Relaxed structures from a DFT study of HfCl4 adsorbed on GaAs(100)-(2×2), ending in As dimers with one H each

They can include metastable forms and reference structures, such as a clean host or a free molecule. Learned potentials proposed many of the starting structures, and made any amorphous part.

A slab (As40Cl4Ga32H8Hf), relaxed in r2SCAN+rVV10 with the first 36 atoms held:
85
Lattice="11.2952 0 0 0 11.2952 0 0 0 35" pbc="T T F"
H 3.93 3.989 5
H 10.189 4.482 5
H 9.578 9.637 5
H 4.541 10.13 5
As 6.582 0.918 6.049
As 1.889 1.906 6.049
As 0.935 6.565 6.049
As 7.537 7.554 6.049
As 3.645 3.647 6.444
As 10.473 4.824 6.444
As 9.293 9.295 6.444
As 4.826 10.472 6.444
Ga 2.819 0.202 7.573
Ga 5.653 2.621 7.573
Ga 0.199 2.83 7.589
Ga 2.625 5.642 7.589
Ga 8.466 5.85 7.573
Ga 0.005 8.269 7.573
Ga 5.846 8.477 7.589
Ga 8.273 11.289 7.589
As 9.883 1.412 8.899
As 7.059 4.236 8.864
As 4.236 7.059 8.899
As 1.412 9.883 8.864
As 4.236 1.412 9.125
As 9.883 7.059 9.125
As 1.412 4.236 9.158
As 7.059 9.883 9.158
Ga 0 0 10.434
Ga 5.648 0 10.434
Ga 2.824 2.824 10.434
Ga 8.471 2.824 10.434
Ga 0 5.648 10.434
Ga 5.648 5.648 10.434
Ga 2.824 8.471 10.434
Ga 8.471 8.471 10.434
As 7.019 1.461 11.847
As 4.287 4.192 11.842
As 9.832 4.278 11.839
As 1.371 7.109 11.847
As 9.936 9.841 11.842
As 4.183 9.928 11.841
As 1.452 1.363 11.857
As 7.1 7.011 11.854
Ga 8.497 0.012 13.112
Ga 11.271 2.822 13.12
Ga 2.837 5.648 13.112
Ga 5.625 8.469 13.113
Ga 5.651 2.839 13.398
Ga 8.469 5.623 13.397
Ga 0.013 8.496 13.399
Ga 2.821 11.27 13.407
As 1.403 4.242 14.449
As 7.056 9.895 14.434
As 9.877 1.421 14.486
As 4.224 7.064 14.472
As 4.238 1.408 14.876
As 7.07 4.219 14.896
As 9.901 7.05 14.858
As 1.415 9.881 14.916
Ga 8.306 8.552 16.025
Ga 11.267 0.247 16.098
Ga 8.506 2.589 16.129
Ga 2.578 2.854 16.067
Ga 0.234 5.61 16.099
Ga 5.571 5.814 16.055
Ga 2.85 8.217 16.115
Ga 5.9 11.266 16.083
As 10.486 3.641 17.248
As 3.618 4.819 17.232
As 4.837 9.29 17.243
As 9.29 10.496 17.234
As 6.585 7.55 17.453
As 7.542 0.917 17.65
As 0.934 1.907 17.631
As 1.892 6.556 17.651
H 10.183 3.973 18.689
H 3.957 4.48 18.661
H 4.594 9.564 18.709
H 9.599 10.132 18.663
Cl 6.929 4.462 19.099
Cl 9.677 7.183 19.065
Hf 7.634 6.51 20.008
Cl 6.124 8.035 20.923
Cl 8.492 5.675 21.998

A slab (As40Cl4Ga32H8Hf), relaxed in r2SCAN+rVV10 with the first 36 atoms held:
85
Lattice="11.2952 0 0 0 11.2952 0 0 0 35" pbc="T T F"
H 3.93 3.989 5
H 10.189 4.482 5
H 9.578 9.637 5
H 4.541 10.13 5
As 6.582 0.918 6.049
As 1.889 1.906 6.049
As 0.935 6.565 6.049
As 7.537 7.554 6.049
As 3.645 3.647 6.444
As 10.473 4.824 6.444
As 9.293 9.295 6.444
As 4.826 10.472 6.444
Ga 2.819 0.202 7.573
Ga 5.653 2.621 7.573
Ga 0.199 2.83 7.589
Ga 2.625 5.642 7.589
Ga 8.466 5.85 7.573
Ga 0.005 8.269 7.573
Ga 5.846 8.477 7.589
Ga 8.273 11.289 7.589
As 9.883 1.412 8.899
As 7.059 4.236 8.864
As 4.236 7.059 8.899
As 1.412 9.883 8.864
As 4.236 1.412 9.125
As 9.883 7.059 9.125
As 1.412 4.236 9.158
As 7.059 9.883 9.158
Ga 0 0 10.434
Ga 5.648 0 10.434
Ga 2.824 2.824 10.434
Ga 8.471 2.824 10.434
Ga 0 5.648 10.434
Ga 5.648 5.648 10.434
Ga 2.824 8.471 10.434
Ga 8.471 8.471 10.434
As 1.453 1.362 11.847
As 4.286 4.194 11.838
As 9.832 4.28 11.842
As 7.1 7.01 11.848
As 9.936 9.839 11.84
As 4.183 9.926 11.842
As 7.019 1.461 11.853
As 1.371 7.109 11.857
Ga 8.494 0.003 13.113
Ga 11.282 2.824 13.112
Ga 2.847 5.649 13.12
Ga 5.622 8.459 13.112
Ga 5.65 2.848 13.396
Ga 8.468 5.633 13.398
Ga 0.002 8.497 13.407
Ga 2.811 11.271 13.398
As 1.42 4.229 14.449
As 7.063 9.871 14.434
As 9.895 1.408 14.472
As 4.242 7.051 14.487
As 4.218 1.422 14.858
As 7.049 4.253 14.895
As 9.881 7.064 14.876
As 1.408 9.886 14.916
Ga 5.812 11.215 16.024
Ga 11.269 0.255 16.116
Ga 8.547 2.658 16.053
Ga 2.59 2.862 16.1
Ga 0.246 5.618 16.067
Ga 5.612 5.882 16.129
Ga 2.852 8.225 16.098
Ga 8.219 8.501 16.083
As 10.5 3.653 17.231
As 3.633 4.831 17.249
As 4.829 9.271 17.233
As 9.281 10.478 17.244
As 7.533 0.924 17.452
As 1.889 6.565 17.631
As 6.576 7.555 17.65
As 0.931 1.916 17.652
H 10.161 3.992 18.66
H 3.936 4.501 18.69
H 4.522 9.636 18.663
H 9.524 10.205 18.71
Cl 4.428 1.294 19.038
Cl 7.186 4.013 19.083
Hf 6.463 1.972 19.994
Cl 7.947 0.439 20.934
Cl 5.583 2.828 21.966

A slab (As40Cl4Ga32H8Hf), relaxed in r2SCAN+rVV10 with the first 36 atoms held:
85
Lattice="11.2952 0 0 0 11.2952 0 0 0 35" pbc="T T F"
H 3.93 3.989 5
H 10.189 4.482 5
H 9.578 9.637 5
H 4.541 10.13 5
As 6.582 0.918 6.049
As 1.889 1.906 6.049
As 0.935 6.565 6.049
As 7.537 7.554 6.049
As 3.645 3.647 6.444
As 10.473 4.824 6.444
As 9.293 9.295 6.444
As 4.826 10.472 6.444
Ga 2.819 0.202 7.573
Ga 5.653 2.621 7.573
Ga 0.199 2.83 7.589
Ga 2.625 5.642 7.589
Ga 8.466 5.85 7.573
Ga 0.005 8.269 7.573
Ga 5.846 8.477 7.589
Ga 8.273 11.289 7.589
As 9.883 1.412 8.899
As 7.059 4.236 8.864
As 4.236 7.059 8.899
As 1.412 9.883 8.864
As 4.236 1.412 9.125
As 9.883 7.059 9.125
As 1.412 4.236 9.158
As 7.059 9.883 9.158
Ga 0 0 10.434
Ga 5.648 0 10.434
Ga 2.824 2.824 10.434
Ga 8.471 2.824 10.434
Ga 0 5.648 10.434
Ga 5.648 5.648 10.434
Ga 2.824 8.471 10.434
Ga 8.471 8.471 10.434
As 7.019 1.461 11.847
As 4.289 4.193 11.842
As 9.831 4.28 11.84
As 1.371 7.109 11.847
As 9.935 9.839 11.842
As 4.185 9.925 11.838
As 1.453 1.363 11.853
As 7.1 7.01 11.857
Ga 8.485 0 13.111
Ga 11.273 2.821 13.113
Ga 2.85 5.659 13.111
Ga 5.624 8.47 13.12
Ga 5.66 2.848 13.398
Ga 8.469 5.621 13.407
Ga 0.004 8.486 13.398
Ga 2.822 11.271 13.396
As 1.409 4.247 14.434
As 7.052 9.889 14.448
As 9.872 1.415 14.472
As 4.229 7.068 14.486
As 4.254 1.402 14.858
As 7.064 4.232 14.915
As 9.886 7.055 14.876
As 1.423 9.866 14.895
Ga 2.66 2.903 16.024
Ga 11.22 0.165 16.053
Ga 8.498 2.569 16.116
Ga 0.253 5.618 16.083
Ga 5.62 5.894 16.097
Ga 2.86 8.237 16.129
Ga 8.227 8.501 16.066
Ga 5.882 11.256 16.098
As 10.485 3.641 17.244
As 3.643 4.847 17.233
As 4.841 9.286 17.247
As 9.266 10.465 17.232
As 0.938 1.9 17.45
As 1.896 6.564 17.649
As 6.584 7.552 17.631
As 7.54 0.907 17.651
H 10.242 3.912 18.709
H 3.952 4.483 18.662
H 4.54 9.618 18.688
H 9.605 10.125 18.661
Cl 4.039 1.535 19.052
Cl 1.291 10.102 19.071
Hf 2.001 0.848 19.994
Cl 0.5 2.37 20.927
Cl 2.867 11.283 21.97

A slab (As40Cl4Ga32H8Hf), relaxed in r2SCAN+rVV10 with the first 36 atoms held:
85
Lattice="11.2952 0 0 0 11.2952 0 0 0 35" pbc="T T F"
H 3.93 3.989 5
H 10.189 4.482 5
H 9.578 9.637 5
H 4.541 10.13 5
As 6.582 0.918 6.049
As 1.889 1.906 6.049
As 0.935 6.565 6.049
As 7.537 7.554 6.049
As 3.645 3.647 6.444
As 10.473 4.824 6.444
As 9.293 9.295 6.444
As 4.826 10.472 6.444
Ga 2.819 0.202 7.573
Ga 5.653 2.621 7.573
Ga 0.199 2.83 7.589
Ga 2.625 5.642 7.589
Ga 8.466 5.85 7.573
Ga 0.005 8.269 7.573
Ga 5.846 8.477 7.589
Ga 8.273 11.289 7.589
As 9.883 1.412 8.899
As 7.059 4.236 8.864
As 4.236 7.059 8.899
As 1.412 9.883 8.864
As 4.236 1.412 9.125
As 9.883 7.059 9.125
As 1.412 4.236 9.158
As 7.059 9.883 9.158
Ga 0 0 10.434
Ga 5.648 0 10.434
Ga 2.824 2.824 10.434
Ga 8.471 2.824 10.434
Ga 0 5.648 10.434
Ga 5.648 5.648 10.434
Ga 2.824 8.471 10.434
Ga 8.471 8.471 10.434
As 1.452 1.363 11.845
As 4.285 4.197 11.842
As 9.822 4.279 11.843
As 7.1 7.009 11.849
As 1.368 7.121 11.846
As 9.933 9.843 11.842
As 4.19 9.914 11.846
As 7.029 1.458 11.855
Ga 8.501 0 13.133
Ga 11.267 2.814 13.105
Ga 2.841 5.671 13.106
Ga 5.635 8.457 13.13
Ga 2.84 -0.001 13.384
Ga 5.654 2.842 13.396
Ga 8.437 5.61 13.405
Ga 0.006 8.502 13.397
As 1.402 4.248 14.406
As 9.906 1.402 14.501
As 4.27 7.016 14.499
As 7.051 9.891 14.458
As 9.848 7.083 14.845
As 4.237 1.424 14.854
As 7.036 4.228 14.929
As 1.421 9.912 14.895
Ga 2.68 2.987 16.041
Ga 0.085 5.527 15.99
Ga 2.983 8.372 16.03
Ga 5.89 0.001 16.09
Ga 8.474 2.558 16.093
Ga 8.204 8.499 16.087
Ga 11.27 0.225 16.15
Ga 5.531 5.792 16.209
As 10.425 3.634 17.232
As 1.993 6.473 17.243
As 9.293 10.458 17.244
As 4.889 9.309 17.271
As 3.679 4.692 17.54
As 0.966 2.008 17.563
As 7.558 0.901 17.658
As 6.573 7.526 17.653
Cl 4.212 1.456 18.551
H 10.142 4.029 18.656
H 1.634 6.825 18.661
H 4.489 9.618 18.691
H 9.609 10.113 18.68
Hf 2.829 2.924 19.888
Cl 1.133 4.556 20.168
Cl 4.497 3.834 21.208
Cl 1.948 1.264 21.25
